Relaxed structures from a DFT study of Al(C2H5)3Cl adsorbed on Al-terminated Al3Ti(110)

They can include metastable forms and reference structures, such as a clean host or a free molecule. Learned potentials proposed many of the starting structures, and made any amorphous part.

A slab (Al67C6ClH15Ti18), relaxed in rev-vdW-DF2 with the first 48 atoms held:
107
Lattice="10.842 0 0 -2.7105 12.9145 0 0 0 27.5" pbc="T T F"
Al 1.355 2.152 6
Al 4.066 2.152 6
Al 6.776 2.152 6
Al 9.487 2.152 6
Al -1.355 6.457 6
Al 1.355 6.457 6
Al 4.066 6.457 6
Al 6.776 6.457 6
Al -1.355 10.762 6
Al 1.355 10.762 6
Al 4.066 10.762 6
Al 6.776 10.762 6
Al 0 0 7.355
Ti 2.711 0 7.355
Al 5.421 0 7.355
Ti 8.132 0 7.355
Ti 0 4.305 7.355
Al 2.71 4.305 7.355
Ti 5.421 4.305 7.355
Al 8.132 4.305 7.355
Al 0 8.61 7.355
Ti 2.711 8.61 7.355
Al 5.421 8.61 7.355
Ti 8.131 8.61 7.355
Al 1.355 2.152 8.71
Al 4.066 2.152 8.71
Al 6.776 2.152 8.71
Al 9.487 2.152 8.71
Al -1.355 6.457 8.71
Al 1.355 6.457 8.71
Al 4.066 6.457 8.71
Al 6.776 6.457 8.71
Al -1.355 10.762 8.71
Al 1.355 10.762 8.71
Al 4.066 10.762 8.71
Al 6.776 10.762 8.71
Ti 0 0 10.066
Al 2.711 0 10.066
Ti 5.421 0 10.066
Al 8.132 0 10.066
Al 0 4.305 10.066
Ti 2.71 4.305 10.066
Al 5.421 4.305 10.066
Ti 8.132 4.305 10.066
Ti 0 8.61 10.066
Al 2.711 8.61 10.066
Ti 5.421 8.61 10.066
Al 8.131 8.61 10.066
Al 1.358 2.151 11.411
Al 4.066 2.152 11.412
Al 6.779 2.154 11.411
Al 9.487 2.153 11.41
Al -1.356 6.46 11.412
Al 1.355 6.459 11.412
Al 4.062 6.453 11.411
Al 6.778 6.455 11.411
Al -1.36 10.767 11.414
Al 1.359 10.764 11.4
Al 4.069 10.76 11.381
Al 6.773 10.763 11.367
Ti 0.001 4.306 12.79
Ti 5.422 4.302 12.788
Ti 2.717 8.615 12.764
Ti 8.125 8.619 12.764
Ti 0.005 12.907 12.761
Ti 5.424 12.913 12.764
Al 2.711 4.303 12.976
Al 8.133 4.307 12.971
Al 5.42 8.584 12.951
Al -0.003 8.658 13.013
Al -2.702 12.893 12.964
Al 2.712 12.908 12.97
Al 6.754 10.749 13.993
Al 4.086 10.75 14.01
Al 1.364 2.133 14.067
Al 4.062 2.139 14.067
Al 9.49 2.148 14.066
Al 6.779 2.15 14.067
Al -1.357 6.472 14.067
Al 1.359 6.47 14.067
Al 4.062 6.463 14.068
Al 6.783 6.463 14.069
Al 1.389 10.779 14.12
Al -1.365 10.786 14.196
H 1.21 9.916 16.113
H 1.259 11.771 16.094
H 3.701 10.72 16.422
Cl -1.804 10.869 16.511
C 1.49 10.844 16.664
H -0.791 7.986 17.129
H 1.944 0.865 17.188
C 2.91 10.805 17.203
H 3.685 0.914 17.511
H 0.945 7.881 17.474
H 3.141 11.719 17.771
C -0.052 7.912 17.947
H 3.059 9.943 17.874
C 2.694 0.902 17.998
Al 0.024 10.863 18.07
H -0.205 6.932 18.429
H 2.577 1.875 18.504
C -0.181 9.09 18.928
C -0.164 12.623 18.957
H -1.16 9.043 19.439
H -1.143 12.674 19.467
H 0.569 8.985 19.734
H 0.586 12.701 19.766

A slab (Al67C6ClH15Ti18), relaxed in rev-vdW-DF2 with the first 48 atoms held:
107
Lattice="10.842 0 0 -2.7105 12.9145 0 0 0 27.5" pbc="T T F"
Al 1.355 2.152 6
Al 4.066 2.152 6
Al 6.776 2.152 6
Al 9.487 2.152 6
Al -1.355 6.457 6
Al 1.355 6.457 6
Al 4.066 6.457 6
Al 6.776 6.457 6
Al -1.355 10.762 6
Al 1.355 10.762 6
Al 4.066 10.762 6
Al 6.776 10.762 6
Al 0 0 7.355
Ti 2.711 0 7.355
Al 5.421 0 7.355
Ti 8.132 0 7.355
Ti 0 4.305 7.355
Al 2.71 4.305 7.355
Ti 5.421 4.305 7.355
Al 8.132 4.305 7.355
Al 0 8.61 7.355
Ti 2.711 8.61 7.355
Al 5.421 8.61 7.355
Ti 8.131 8.61 7.355
Al 1.355 2.152 8.71
Al 4.066 2.152 8.71
Al 6.776 2.152 8.71
Al 9.487 2.152 8.71
Al -1.355 6.457 8.71
Al 1.355 6.457 8.71
Al 4.066 6.457 8.71
Al 6.776 6.457 8.71
Al -1.355 10.762 8.71
Al 1.355 10.762 8.71
Al 4.066 10.762 8.71
Al 6.776 10.762 8.71
Ti 0 0 10.066
Al 2.711 0 10.066
Ti 5.421 0 10.066
Al 8.132 0 10.066
Al 0 4.305 10.066
Ti 2.71 4.305 10.066
Al 5.421 4.305 10.066
Ti 8.132 4.305 10.066
Ti 0 8.61 10.066
Al 2.711 8.61 10.066
Ti 5.421 8.61 10.066
Al 8.131 8.61 10.066
Al 1.356 2.15 11.411
Al 4.063 2.154 11.411
Al 6.78 2.157 11.411
Al 9.486 2.151 11.412
Al 1.355 6.457 11.41
Al 4.063 6.456 11.411
Al 6.776 6.458 11.413
Al 9.484 6.459 11.411
Al -1.351 10.757 11.415
Al 1.358 10.761 11.368
Al 4.062 10.764 11.381
Al 6.772 10.761 11.4
Ti -0.001 4.304 12.79
Ti 5.42 4.308 12.788
Ti 2.708 8.612 12.765
Ti 8.126 8.618 12.762
Ti 0.007 12.904 12.765
Ti 5.415 12.91 12.76
Al 5.422 0.026 12.95
Al 2.709 4.303 12.971
Al 8.13 4.308 12.976
Al -0.009 8.631 12.962
Al 5.42 8.617 12.975
Al 8.135 12.867 13.009
Al 1.378 10.776 13.994
Al 4.045 10.775 14.011
Al 1.357 2.138 14.067
Al 4.06 2.146 14.07
Al 6.78 2.147 14.068
Al 9.484 2.14 14.065
Al 1.353 6.461 14.066
Al 4.063 6.459 14.067
Al 6.78 6.471 14.069
Al 9.478 6.477 14.067
Al 6.742 10.755 14.121
Al -1.345 10.732 14.196
H 6.806 9.86 16.136
H 6.993 11.704 16.073
H 4.456 11.123 16.423
Cl -0.906 10.574 16.509
C 6.649 10.825 16.666
H 0.995 0.632 17.039
C 5.239 10.999 17.207
H 8.682 7.77 17.274
H 10.108 0.85 17.368
H 6.949 7.842 17.628
C 0.258 0.776 17.849
H 4.937 10.129 17.811
H 5.166 11.894 17.845
C 7.948 7.806 18.097
Al 8.117 10.755 18.07
H 0.465 1.761 18.301
H 8.014 6.844 18.631
C -2.4 12.539 18.868
C 8.19 9.017 19.014
H -1.418 12.537 19.376
H -1.674 8.914 19.518
H 7.703 12.72 19.671
H 7.445 9.019 19.832

A slab (Al67C6ClH15Ti18), relaxed in rev-vdW-DF2 with the first 48 atoms held:
107
Lattice="10.842 0 0 -2.7105 12.9145 0 0 0 27.5" pbc="T T F"
Al 1.355 2.152 6
Al 4.066 2.152 6
Al 6.776 2.152 6
Al 9.487 2.152 6
Al -1.355 6.457 6
Al 1.355 6.457 6
Al 4.066 6.457 6
Al 6.776 6.457 6
Al -1.355 10.762 6
Al 1.355 10.762 6
Al 4.066 10.762 6
Al 6.776 10.762 6
Al 0 0 7.355
Ti 2.711 0 7.355
Al 5.421 0 7.355
Ti 8.132 0 7.355
Ti 0 4.305 7.355
Al 2.71 4.305 7.355
Ti 5.421 4.305 7.355
Al 8.132 4.305 7.355
Al 0 8.61 7.355
Ti 2.711 8.61 7.355
Al 5.421 8.61 7.355
Ti 8.131 8.61 7.355
Al 1.355 2.152 8.71
Al 4.066 2.152 8.71
Al 6.776 2.152 8.71
Al 9.487 2.152 8.71
Al -1.355 6.457 8.71
Al 1.355 6.457 8.71
Al 4.066 6.457 8.71
Al 6.776 6.457 8.71
Al -1.355 10.762 8.71
Al 1.355 10.762 8.71
Al 4.066 10.762 8.71
Al 6.776 10.762 8.71
Ti 0 0 10.066
Al 2.711 0 10.066
Ti 5.421 0 10.066
Al 8.132 0 10.066
Al 0 4.305 10.066
Ti 2.71 4.305 10.066
Al 5.421 4.305 10.066
Ti 8.132 4.305 10.066
Ti 0 8.61 10.066
Al 2.711 8.61 10.066
Ti 5.421 8.61 10.066
Al 8.131 8.61 10.066
Al 1.359 2.15 11.41
Al 9.489 2.148 11.41
Al 4.066 2.157 11.409
Al 6.783 2.156 11.412
Al 1.355 6.457 11.408
Al 4.062 6.454 11.409
Al 6.777 6.458 11.413
Al 9.485 6.459 11.413
Al -1.351 10.764 11.447
Al 1.361 10.763 11.366
Al 4.065 10.761 11.374
Al 6.772 10.757 11.387
Ti 2.731 0.004 12.752
Ti 0.003 4.298 12.789
Ti 5.423 4.309 12.79
Ti 2.711 8.608 12.764
Ti 8.127 8.617 12.765
Ti 5.422 12.9 12.768
Al 5.43 0.03 12.947
Al 2.713 4.299 12.968
Al 8.134 4.307 12.974
Al -0.008 8.635 12.99
Al 5.42 8.609 12.952
Al 8.143 12.848 12.992
Al 1.391 10.776 13.98
Al 4.046 10.775 13.999
Al 1.364 2.127 14.061
Al 4.069 2.146 14.065
Al 6.788 2.146 14.072
Al 9.489 2.138 14.062
Al 1.355 6.454 14.062
Al 4.066 6.459 14.066
Al 6.784 6.474 14.068
Al 9.482 6.471 14.068
Al 6.743 10.713 14.111
Al -1.312 10.759 14.264
H -2.042 11.909 16.2
C -1.362 11.041 16.33
H -1.842 10.09 16.619
Cl 6.264 10.329 16.618
H 0.399 12.275 16.633
H 10.364 0.849 16.928
H 0.659 10.549 16.957
C -0.065 11.373 17.064
H 7.948 0.297 17.461
C 10.091 0.419 17.913
Al 7.797 11.403 17.904
H -0.187 11.549 18.148
C 8.617 0.746 18.212
H 8.426 1.831 18.212
H 8.007 8.306 18.441
H -1.153 8.86 18.524
H -0.095 0.929 18.642
C 8.735 8.837 19.076
H 8.303 0.363 19.197
C 8.252 10.251 19.433
H 8.901 8.214 19.969
H 7.342 10.186 20.058
H -1.844 10.761 20.067

A slab (Al67C6ClH15Ti18), relaxed in rev-vdW-DF2 with the first 48 atoms held:
107
Lattice="10.842 0 0 -2.7105 12.9145 0 0 0 27.5" pbc="T T F"
Al 1.355 2.152 6
Al 4.066 2.152 6
Al 6.776 2.152 6
Al 9.487 2.152 6
Al -1.355 6.457 6
Al 1.355 6.457 6
Al 4.066 6.457 6
Al 6.776 6.457 6
Al -1.355 10.762 6
Al 1.355 10.762 6
Al 4.066 10.762 6
Al 6.776 10.762 6
Al 0 0 7.355
Ti 2.711 0 7.355
Al 5.421 0 7.355
Ti 8.132 0 7.355
Ti 0 4.305 7.355
Al 2.71 4.305 7.355
Ti 5.421 4.305 7.355
Al 8.132 4.305 7.355
Al 0 8.61 7.355
Ti 2.711 8.61 7.355
Al 5.421 8.61 7.355
Ti 8.131 8.61 7.355
Al 1.355 2.152 8.71
Al 4.066 2.152 8.71
Al 6.776 2.152 8.71
Al 9.487 2.152 8.71
Al -1.355 6.457 8.71
Al 1.355 6.457 8.71
Al 4.066 6.457 8.71
Al 6.776 6.457 8.71
Al -1.355 10.762 8.71
Al 1.355 10.762 8.71
Al 4.066 10.762 8.71
Al 6.776 10.762 8.71
Ti 0 0 10.066
Al 2.711 0 10.066
Ti 5.421 0 10.066
Al 8.132 0 10.066
Al 0 4.305 10.066
Ti 2.71 4.305 10.066
Al 5.421 4.305 10.066
Ti 8.132 4.305 10.066
Ti 0 8.61 10.066
Al 2.711 8.61 10.066
Ti 5.421 8.61 10.066
Al 8.131 8.61 10.066
Al 1.352 2.152 11.41
Al 4.065 2.152 11.401
Al 6.776 2.155 11.409
Al 9.486 2.153 11.412
Al -1.349 6.456 11.371
Al 1.355 6.46 11.396
Al 4.062 6.453 11.4
Al 6.782 6.456 11.415
Al -1.355 10.764 11.409
Al 1.36 10.765 11.411
Al 4.067 10.76 11.414
Al 6.777 10.76 11.412
Ti 2.711 0.002 12.785
Ti 8.133 0.003 12.791
Ti -0.001 4.307 12.767
Ti 5.419 4.311 12.753
Ti 2.711 8.602 12.779
Ti 8.144 8.603 12.76
Al 2.711 4.31 12.944
Al 0.001 -0.001 12.973
Al 5.423 0.002 12.98
Al 8.123 4.33 12.982
Al 0.007 8.63 12.954
Al 5.431 8.57 13.009
Al 4.064 2.161 14.047
Al -1.324 6.471 14.001
Al 1.349 6.463 14.038
Al 1.354 2.158 14.068
Al 6.768 2.171 14.076
Al 9.487 2.156 14.069
Al 4.044 6.425 14.106
Al 6.783 10.749 14.066
Al -1.357 10.756 14.066
Al 1.362 10.757 14.068
Al 4.069 10.756 14.068
Al 6.793 6.465 14.202
H 4.144 4.982 15.82
H 6.523 3.405 16.193
H 4.174 6.691 16.46
Cl 7.136 6.663 16.514
C 4.02 5.618 16.726
H 1.806 5.715 16.698
C 6.543 3.426 17.308
C 2.646 5.398 17.35
H 8.415 2.259 17.482
H 8.648 4.02 17.451
H 5.898 2.585 17.625
H 2.478 4.333 17.575
C 7.979 3.219 17.809
Al 5.702 5.178 17.766
H 2.542 5.956 18.293
H 8.024 3.233 18.909
H 5.981 8.071 19.057
H 4.317 7.542 19.339
C 5.811 5.947 19.586
C 5.356 7.413 19.682
H 6.844 5.848 19.964
H 5.198 5.322 20.262
H 5.404 7.806 20.711

A slab (Al67C6ClH15Ti18), relaxed in rev-vdW-DF2 with the first 48 atoms held:
107
Lattice="10.842 0 0 -2.7105 12.9145 0 0 0 27.5" pbc="T T F"
Al 1.355 2.152 6
Al 4.066 2.152 6
Al 6.776 2.152 6
Al 9.487 2.152 6
Al -1.355 6.457 6
Al 1.355 6.457 6
Al 4.066 6.457 6
Al 6.776 6.457 6
Al -1.355 10.762 6
Al 1.355 10.762 6
Al 4.066 10.762 6
Al 6.776 10.762 6
Al 0 0 7.355
Ti 2.711 0 7.355
Al 5.421 0 7.355
Ti 8.132 0 7.355
Ti 0 4.305 7.355
Al 2.71 4.305 7.355
Ti 5.421 4.305 7.355
Al 8.132 4.305 7.355
Al 0 8.61 7.355
Ti 2.711 8.61 7.355
Al 5.421 8.61 7.355
Ti 8.131 8.61 7.355
Al 1.355 2.152 8.71
Al 4.066 2.152 8.71
Al 6.776 2.152 8.71
Al 9.487 2.152 8.71
Al -1.355 6.457 8.71
Al 1.355 6.457 8.71
Al 4.066 6.457 8.71
Al 6.776 6.457 8.71
Al -1.355 10.762 8.71
Al 1.355 10.762 8.71
Al 4.066 10.762 8.71
Al 6.776 10.762 8.71
Ti 0 0 10.066
Al 2.711 0 10.066
Ti 5.421 0 10.066
Al 8.132 0 10.066
Al 0 4.305 10.066
Ti 2.71 4.305 10.066
Al 5.421 4.305 10.066
Ti 8.132 4.305 10.066
Ti 0 8.61 10.066
Al 2.711 8.61 10.066
Ti 5.421 8.61 10.066
Al 8.131 8.61 10.066
Al 4.069 2.145 11.415
Al 6.778 2.15 11.37
Al 1.352 2.155 11.4
Al 9.482 2.155 11.392
Al -1.352 6.462 11.41
Al 1.355 6.457 11.406
Al 4.065 6.452 11.411
Al 6.774 6.457 11.412
Al -1.356 10.763 11.414
Al 1.352 10.763 11.411
Al 4.065 10.761 11.409
Al 6.773 10.76 11.412
Ti 2.7 0.009 12.768
Ti 8.129 0.001 12.767
Ti -0.006 4.305 12.755
Ti 5.429 4.29 12.766
Ti 2.708 8.606 12.789
Ti 8.129 8.609 12.787
Al 5.412 0.021 12.954
Al 10.837 -0.001 12.985
Al 2.715 4.258 12.991
Al 8.134 4.327 12.952
Al -0.003 8.611 12.973
Al 5.418 8.604 12.977
Al 6.803 2.169 14.001
Al 9.474 2.16 14.03
Al 1.325 2.149 14.113
Al 1.35 6.446 14.056
Al 4.065 6.437 14.075
Al 6.768 6.445 14.073
Al -1.354 6.451 14.068
Al -1.354 10.769 14.069
Al 1.346 10.78 14.066
Al 4.061 10.764 14.066
Al 6.771 10.761 14.068
Al 4.081 2.111 14.197
H 1.534 3.421 15.847
H 3.598 5.118 16.31
H 1.484 1.681 16.43
Cl 4.477 1.747 16.491
H 9.982 2.803 16.628
C 1.355 2.748 16.72
H 5.891 4.431 17.161
C -0.019 3.013 17.323
C 3.777 4.958 17.398
H 5.632 6.164 17.447
H -0.126 4.067 17.625
C 5.266 5.155 17.711
Al 3.026 3.156 17.798
H 3.177 5.739 17.904
H -0.184 2.391 18.216
H 5.475 5.011 18.783
H 3.274 0.205 18.936
H 1.614 0.735 19.241
C 2.654 0.835 19.594
C 3.121 2.3 19.577
H 4.153 2.37 19.966
H 2.509 2.894 20.281
H 2.695 0.387 20.601
